Relaxed structures from a DFT study of interstitial C in Si3N4 (P63/m)

They can include metastable forms and reference structures, such as a clean host or a free molecule. Learned potentials proposed many of the starting structures, and made any amorphous part.

A periodic cell (CN96Si72, charge -1, net moment 1 μB), relaxed in HSE06:
169
Lattice="0 -13.173 0 11.4082 -6.5865 0 -3.8027 6.5865 11.6245" pbc="T T T"
N 8.626 -15.334 0.735
Si 5.388 -14.685 0.73
Si 10.036 -14.323 0.735
N 5.192 -12.965 0.727
N 1.382 -11.202 0.729
N 8.979 -11.213 0.73
Si -0.19 -10.481 0.731
Si 7.374 -10.526 0.727
N 0.016 -8.769 0.732
N 4.844 -8.801 0.729
N 7.572 -8.835 0.728
Si 9.161 -8.184 0.729
Si 1.616 -8.102 0.731
Si 6.244 -7.662 0.73
N 1.424 -6.379 0.732
C 8.756 -6.363 0.734
N 7.344 -6.287 0.737
N 5.202 -4.578 0.731
Si 3.617 -3.913 0.732
N 1.011 -2.175 0.727
N 3.798 -2.19 0.73
Si 2.416 -1.158 0.727
Si 6.063 -5.126 2.144
N 10.433 -17.565 2.196
Si 7.81 -15.81 2.201
N 6.233 -15.104 2.182
N 2.38 -13.382 2.179
N 10.011 -13.375 2.189
Si 5.173 -12.028 2.184
Si 2.213 -11.656 2.186
Si 9.818 -11.651 2.182
N 3.797 -10.99 2.186
N 6.588 -11.032 2.188
Si 4.034 -9.272 2.178
N 2.443 -8.557 2.188
N 10.029 -8.572 2.189
Si 1.397 -5.429 2.182
N 0.006 -4.397 2.179
N 2.796 -4.41 2.182
Si 0.207 -2.681 2.18
N 5.867 -6.845 2.317
Si 9.005 -5.347 2.254
N 7.62 -4.328 2.294
Si 5.388 -14.698 3.637
Si 10.04 -14.317 3.645
N 5.196 -12.975 3.638
N 1.383 -11.204 3.645
N 8.977 -11.197 3.634
Si 7.386 -10.49 3.63
N 0.014 -8.77 3.648
N 7.584 -8.767 3.639
Si 1.61 -8.104 3.638
Si 9.179 -8.093 3.633
N 1.42 -6.38 3.634
N 5.212 -4.581 3.63
Si 3.623 -3.924 3.631
N 1.012 -2.178 3.628
N 3.798 -2.198 3.632
Si 2.418 -1.164 3.626
N 8.629 -15.315 3.652
Si -0.188 -10.484 3.657
N 4.818 -8.864 3.677
Si 6.15 -7.769 3.687
N 9.023 -6.363 3.668
Si 5.183 -12.027 5.085
Si 2.204 -11.67 5.1
N 3.792 -11.008 5.115
N 6.586 -11.004 5.086
Si 4.002 -9.3 5.114
N 2.43 -8.566 5.097
N -1.398 -6.785 5.098
N 6.173 -6.794 5.122
Si 1.387 -5.429 5.084
Si 8.99 -5.423 5.118
Si -1.593 -5.062 5.085
Si 6.012 -5.061 5.079
N 0 -4.393 5.075
N 2.793 -4.417 5.083
N 7.611 -4.389 5.125
Si 0.201 -2.676 5.075
Si 7.816 -2.673 5.093
N -1.385 -1.97 5.085
N 6.231 -1.969 5.089
N 2.375 -0.219 5.077
N -1.014 2.188 5.099
N 8.621 -15.343 6.547
N 5.22 -12.975 6.534
N 1.372 -11.204 6.546
N 8.974 -11.205 6.536
Si 7.391 -10.495 6.534
N 0 -8.779 6.55
N 7.601 -8.779 6.543
Si 1.594 -8.108 6.545
Si 9.193 -8.106 6.542
Si -1.382 -7.743 6.545
N 1.415 -6.385 6.533
N 5.182 -4.608 6.545
Si 3.594 -3.917 6.538
N 1.011 -2.195 6.526
N 3.797 -2.199 6.534
Si 5.391 -1.527 6.541
Si 2.409 -1.166 6.524
Si -0.206 -10.496 6.556
N 4.821 -8.774 6.556
Si 6.215 -7.74 6.56
N 9.024 -6.38 6.561
Si 5.184 -12.015 7.973
N 3.805 -10.98 7.976
N 6.59 -10.99 7.99
Si 4.013 -9.265 8.006
N 2.43 -8.553 7.998
N -1.422 -6.802 7.997
N 6.204 -6.782 8.003
Si 1.382 -5.44 7.987
Si -1.598 -5.081 7.985
Si 6.015 -5.057 7.996
N -0.011 -4.421 7.959
N 2.786 -4.421 7.99
N 7.609 -4.387 8.007
Si 0.195 -2.713 7.97
Si 7.81 -2.671 7.998
N -1.377 -1.98 7.988
N 6.222 -1.972 7.998
N 2.367 -0.214 7.959
Si -2.415 1.161 8.009
Si 2.207 1.519 8.009
N -1.013 2.179 8.007
Si 7.416 -10.484 9.432
N 7.617 -8.771 9.442
N 4.826 -8.731 9.445
Si 1.586 -8.109 9.448
N 1.392 -6.386 9.437
N -2.42 -4.617 9.439
N 5.177 -4.609 9.45
Si 3.585 -3.906 9.447
N 1.013 -2.278 9.406
N 3.782 -2.183 9.44
Si -2.194 -1.517 9.449
Si 5.377 -1.509 9.449
Si 2.349 -1.185 9.397
N 5.219 0.221 9.423
N -2.79 4.413 9.449
N -0.004 -8.783 9.452
Si -1.384 -7.748 9.45
Si 6.235 -7.73 9.451
N -2.381 0.207 9.455
N 1.405 2.003 9.457
Si -0.181 2.666 9.459
Si 5.201 -11.935 10.836
N 3.815 -10.917 10.8
N 2.071 -0.258 10.768
N 6.629 -10.98 10.892
Si 4.006 -9.225 10.894
N 2.43 -8.517 10.904
N -1.423 -6.795 10.899
N 6.208 -6.788 10.905
Si 1.371 -5.441 10.893
Si -1.59 -5.069 10.898
Si 6.016 -5.064 10.902
N -0.006 -4.403 10.894
N 2.786 -4.446 10.89
N 7.612 -4.396 10.904
Si 0.231 -2.685 10.906
Si 7.814 -2.68 10.898
N -1.36 -1.971 10.899
N 6.227 -1.985 10.894
Si -2.406 1.158 10.907
Si 2.257 1.461 10.941
N -1.008 2.178 10.907

A periodic cell (CN96Si72, charge -2), relaxed in HSE06:
169
Lattice="0 -13.173 0 11.4082 -6.5865 0 -3.8027 6.5865 11.6245" pbc="T T T"
Si 11.1 -18.079 0.725
N 8.589 -15.311 0.725
Si 5.39 -14.678 0.723
Si 10.08 -14.371 0.726
N 5.216 -12.954 0.721
N 1.409 -11.266 0.725
N 8.986 -11.214 0.727
Si 7.421 -10.479 0.725
N 4.846 -8.758 0.726
N 7.65 -8.781 0.724
N 0.01 -8.721 0.727
Si 1.528 -8.128 0.728
Si 9.316 -8.087 0.726
Si 6.272 -7.755 0.726
N 10.696 -6.544 0.725
N 1.501 -6.357 0.73
C 9.149 -6.313 0.726
N 5.155 -4.619 0.726
Si 3.578 -3.894 0.727
N 1.046 -2.238 0.727
N 3.802 -2.183 0.726
Si 2.403 -1.157 0.726
N 10.328 -17.556 2.233
Si 7.815 -15.822 2.171
N 6.219 -15.123 2.177
N 2.415 -13.388 2.189
N 9.971 -13.372 2.186
Si 5.196 -12.006 2.171
Si 2.233 -11.657 2.179
Si 9.819 -11.659 2.18
N 3.818 -10.967 2.177
N 6.6 -10.995 2.175
Si 4.015 -9.244 2.173
N 10.001 -8.682 2.227
N 2.441 -8.55 2.18
N 6.211 -6.784 2.176
Si 1.4 -5.435 2.172
Si 5.99 -5.06 2.182
N 0.012 -4.41 2.19
N 2.787 -4.387 2.191
N 7.549 -4.353 2.227
Si 0.21 -2.693 2.185
Si 8.926 -5.394 2.27
N 8.618 -15.332 3.636
Si 5.394 -14.683 3.628
Si 10.031 -14.318 3.621
N 5.215 -12.957 3.624
N 1.378 -11.195 3.622
N 8.976 -11.207 3.642
Si -0.216 -10.473 3.6
Si 7.399 -10.496 3.63
N 4.826 -8.752 3.632
N 7.595 -8.784 3.643
Si 1.596 -8.106 3.618
Si 9.191 -8.119 3.634
Si 6.231 -7.734 3.632
N 1.429 -6.376 3.634
N 5.159 -4.625 3.643
Si 3.587 -3.902 3.641
N 1.023 -2.179 3.64
N 3.806 -2.189 3.649
Si 2.42 -1.156 3.635
N 0.006 -8.763 3.67
N 8.976 -6.397 3.695
Si 5.184 -12.007 5.071
Si 2.204 -11.643 5.075
N 3.801 -10.97 5.077
N 6.587 -10.991 5.084
Si 4.015 -9.252 5.08
N 2.432 -8.55 5.085
N -1.408 -6.786 5.089
N 6.189 -6.786 5.088
Si 1.379 -5.43 5.081
Si 8.997 -5.429 5.114
Si -1.595 -5.065 5.087
Si 6.015 -5.061 5.089
N -0.001 -4.389 5.091
N 2.777 -4.401 5.093
N 7.608 -4.387 5.104
Si 0.207 -2.672 5.088
Si 7.82 -2.67 5.081
N -1.375 -1.969 5.099
N 6.23 -1.969 5.079
N 2.389 -0.198 5.086
N -1.014 2.187 5.085
N 8.623 -15.341 6.537
N 5.215 -12.963 6.512
N 1.374 -11.194 6.534
N 8.979 -11.197 6.541
Si -0.214 -10.489 6.531
Si 7.394 -10.49 6.541
N 0.001 -8.774 6.548
N 4.823 -8.757 6.535
N 7.608 -8.774 6.529
Si 1.592 -8.103 6.534
Si 9.2 -8.102 6.549
Si -1.38 -7.734 6.536
Si 6.227 -7.736 6.54
N 1.41 -6.377 6.537
N 5.175 -4.61 6.539
Si 3.59 -3.904 6.542
N 1.019 -2.173 6.541
N 3.801 -2.187 6.536
Si 5.396 -1.515 6.531
Si 2.419 -1.148 6.538
N 9.021 -6.376 6.564
Si 5.194 -12.015 7.964
N 3.805 -10.973 7.971
N 6.592 -10.987 7.989
Si 4.018 -9.256 7.991
N 2.429 -8.552 7.988
N -1.411 -6.785 7.99
N 6.196 -6.786 7.987
Si 1.378 -5.424 7.988
Si -1.6 -5.058 7.999
Si 6.012 -5.065 7.994
N -0.002 -4.385 7.991
N 2.782 -4.407 7.99
N 7.604 -4.388 7.995
Si 0.21 -2.668 7.998
Si 7.814 -2.671 7.99
N -1.371 -1.966 7.999
N 6.229 -1.97 7.978
N 2.384 -0.199 7.987
Si -2.421 1.159 8.01
Si 2.212 1.527 7.985
N -1.024 2.189 7.986
N 0.004 -8.775 9.43
N 7.611 -8.763 9.407
N 4.816 -8.746 9.437
Si 1.591 -8.097 9.44
Si -1.381 -7.742 9.441
N 1.412 -6.371 9.439
N 5.172 -4.621 9.437
Si 3.595 -3.912 9.446
N 1.023 -2.167 9.445
N 3.791 -2.199 9.427
Si 5.387 -1.533 9.443
Si 2.427 -1.148 9.444
N 5.172 0.189 9.382
N 1.357 1.962 9.432
Si -0.215 2.686 9.437
N -2.78 4.409 9.439
Si 7.39 -10.473 9.474
Si 6.228 -7.731 9.455
N -2.425 -4.609 9.453
Si -2.207 -1.519 9.464
N -2.373 0.21 9.454
Si 5.123 -11.981 10.806
N 6.525 -10.97 10.841
N 3.747 -10.939 10.848
N 6.198 -2.097 10.849
Si 4.012 -9.236 10.902
N 2.416 -8.536 10.892
N -1.387 -6.801 10.888
N 6.168 -6.786 10.89
Si 1.392 -5.42 10.895
Si -1.57 -5.071 10.895
Si 6.017 -5.073 10.898
N 0.015 -4.381 10.894
N 2.796 -4.41 10.899
N 7.617 -4.41 10.892
Si 0.212 -2.658 10.904
Si 7.816 -2.693 10.893
N -1.361 -1.964 10.902
N 2.408 -0.198 10.899
Si -2.402 1.152 10.913
Si 2.187 1.527 10.893
N -1.016 2.2 10.888

A periodic cell (CN96Si72, charge -3, net moment 1 μB), relaxed in HSE06:
169
Lattice="0 -13.173 0 11.4082 -6.5865 0 -3.8027 6.5865 11.6245" pbc="T T T"
Si 11.02 -17.314 0.726
N 8.595 -15.304 0.729
Si 5.406 -14.715 0.729
Si 10.061 -14.381 0.727
N 5.176 -12.989 0.726
N 8.972 -11.285 0.723
N 1.357 -11.179 0.727
Si 7.361 -10.635 0.721
N 7.55 -8.975 0.721
N -0.011 -8.849 0.725
N 4.864 -8.762 0.722
Si 1.548 -8.172 0.722
Si 9.096 -8.19 0.726
Si 6.386 -7.68 0.723
C 8.267 -6.617 0.728
N 1.416 -6.41 0.723
N 10.263 -5.841 0.728
N 5.199 -4.605 0.726
Si 3.616 -3.921 0.73
N 1.021 -2.193 0.725
N 3.799 -2.199 0.73
Si 2.412 -1.153 0.727
Si 9.078 -5.495 2.049
Si 7.85 -15.878 2.19
N 6.237 -15.146 2.189
N 2.384 -13.373 2.181
N 10.031 -13.396 2.183
Si 5.14 -12.049 2.189
Si 9.827 -11.681 2.174
Si 2.176 -11.633 2.168
N 6.58 -11.098 2.194
N 3.786 -10.981 2.18
Si 4.035 -9.255 2.151
N 2.438 -8.558 2.18
N 10.006 -8.628 2.173
N 6.05 -6.8 2.225
Si 1.394 -5.446 2.163
Si 6.053 -5.07 2.18
N 0.009 -4.408 2.172
N 2.795 -4.419 2.176
N 7.625 -4.393 2.209
Si 0.191 -2.684 2.168
N 10.252 -17.302 2.336
Si 5.392 -14.711 3.634
Si 10.036 -14.318 3.644
N 1.356 -11.19 3.641
N 8.98 -11.216 3.625
Si 7.389 -10.506 3.609
N 4.823 -8.807 3.642
N 7.59 -8.783 3.616
Si 1.621 -8.09 3.634
Si 9.189 -8.09 3.603
Si 6.195 -7.746 3.63
N 1.447 -6.366 3.631
N 9.082 -6.377 3.63
N 5.19 -4.593 3.637
Si 3.601 -3.918 3.628
N 1.011 -2.178 3.621
N 3.791 -2.2 3.634
Si 2.413 -1.155 3.623
N 8.602 -15.285 3.661
N 5.173 -12.989 3.651
Si -0.224 -10.421 3.669
N 0.036 -8.717 3.72
Si 5.179 -12.029 5.096
Si 2.197 -11.651 5.081
N 3.796 -10.992 5.097
N 6.586 -11.008 5.067
Si 4.018 -9.278 5.088
N 2.447 -8.549 5.094
N -1.406 -6.778 5.104
N 6.181 -6.788 5.086
Si 1.387 -5.425 5.078
Si 9.018 -5.421 5.052
Si -1.592 -5.06 5.082
Si 6.027 -5.058 5.078
N 0.003 -4.39 5.075
N 2.789 -4.408 5.087
N 7.619 -4.386 5.096
Si 0.201 -2.672 5.071
Si 7.816 -2.666 5.09
N -1.383 -1.981 5.073
N 6.219 -1.977 5.1
N 2.375 -0.208 5.081
N -1.011 2.215 5.131
N 1.383 -11.194 6.547
N 8.981 -11.193 6.531
Si 7.394 -10.486 6.51
N 4.826 -8.763 6.537
N 7.61 -8.77 6.503
Si 1.596 -8.105 6.538
Si 9.201 -8.094 6.521
Si -1.384 -7.734 6.548
Si 6.225 -7.734 6.532
N 1.414 -6.379 6.529
N 9.03 -6.368 6.529
N 5.181 -4.606 6.535
Si 3.594 -3.909 6.54
N 1.019 -2.188 6.525
N 3.795 -2.192 6.54
Si 2.413 -1.155 6.533
N 8.615 -15.333 6.551
N 5.221 -12.965 6.554
Si -0.203 -10.487 6.564
N 0.002 -8.769 6.57
Si 5.39 -1.517 6.553
N 6.594 -10.962 7.946
Si 5.216 -12.012 8.028
N 3.819 -10.978 7.99
Si 4.021 -9.259 7.996
N 2.426 -8.561 7.987
N -1.424 -6.789 8.001
N 6.199 -6.777 7.976
Si 1.373 -5.439 7.988
Si -1.61 -5.063 7.997
Si 6.016 -5.058 7.989
N -0.01 -4.404 7.974
N 2.784 -4.424 7.989
N 7.61 -4.386 7.994
Si 0.208 -2.69 7.98
Si 7.805 -2.668 8.001
N -1.358 -1.958 7.971
N 6.214 -1.989 8.001
N 2.376 -0.207 7.98
Si -2.413 1.163 7.984
Si 2.227 1.526 8
N -1.013 2.185 8.007
Si 7.381 -10.42 9.407
N 4.803 -8.7 9.424
N 7.641 -8.717 9.354
Si 6.234 -7.73 9.434
N 1.371 -6.402 9.427
N -2.448 -4.601 9.437
N 5.176 -4.63 9.445
N 1.019 -2.222 9.425
N 3.785 -2.199 9.447
Si -2.182 -1.501 9.433
Si 2.391 -1.161 9.439
N -2.358 0.223 9.437
N 1.389 1.992 9.441
N -0.009 -8.786 9.456
Si 1.592 -8.125 9.45
Si -1.389 -7.74 9.456
Si 3.586 -3.921 9.453
Si 5.385 -1.507 9.472
N 5.279 0.206 9.451
Si -0.2 2.669 9.46
N -2.795 4.414 9.453
N 6.45 -10.718 10.741
N 2.25 -0.215 10.845
N 3.824 -10.981 10.874
Si 4.049 -9.292 10.893
N 2.437 -8.56 10.894
N -1.418 -6.785 10.899
N 6.228 -6.808 10.895
Si 1.337 -5.462 10.889
Si 6.024 -5.094 10.897
Si -1.627 -5.046 10.909
N 2.777 -4.511 10.871
N -0.017 -4.394 10.893
N 7.615 -4.407 10.899
Si 0.231 -2.668 10.918
Si 7.796 -2.683 10.905
N -1.365 -1.97 10.887
N 6.201 -2.043 10.902
Si -2.409 1.141 10.906
Si 2.251 1.516 10.897
N -1.008 2.167 10.908
Si 5.276 1.09 11.03
